Relaxed structures from a DFT study of the gas-phase reaction SiCl3(CH2CH2CH3) + cyclo[OSiH2OSiH2] → SiCl2(CH2CH2CH3)(OSiH2OSiH2Cl); second reactant: a molecular model of a siloxane ring of two Si, surface modeled: silica

They can include metastable forms and fragments. Learned potentials proposed many of the starting structures.

A free molecule (3 C, 3 Cl, 11 H, 2 O and 3 Si atoms, singlet), relaxed in ωB97X-D3(BJ):
22
pbc="F F F"
C -0.921 -0.054 3.668
H -0.041 -0.478 4.179
H -0.775 1.037 3.603
H -1.801 -0.24 4.303
C -1.098 -0.666 2.279
H -2.002 -0.25 1.803
H -1.275 -1.751 2.371
C 0.112 -0.424 1.367
H 1.029 -0.854 1.809
H 0.3 0.657 1.244
Si -0.057 -1.134 -0.321
Cl -1.696 -0.361 -1.286
Cl -0.332 -3.158 -0.225
O 1.246 -0.833 -1.238
Si 1.554 -0.608 -2.833
H 3.013 -0.736 -3.022
H 0.798 -1.596 -3.632
O 1.098 0.889 -3.297
Si 0.354 2.283 -2.935
H -1.092 2.201 -3.216
H 1.003 3.375 -3.685
Cl 0.582 2.701 -0.936
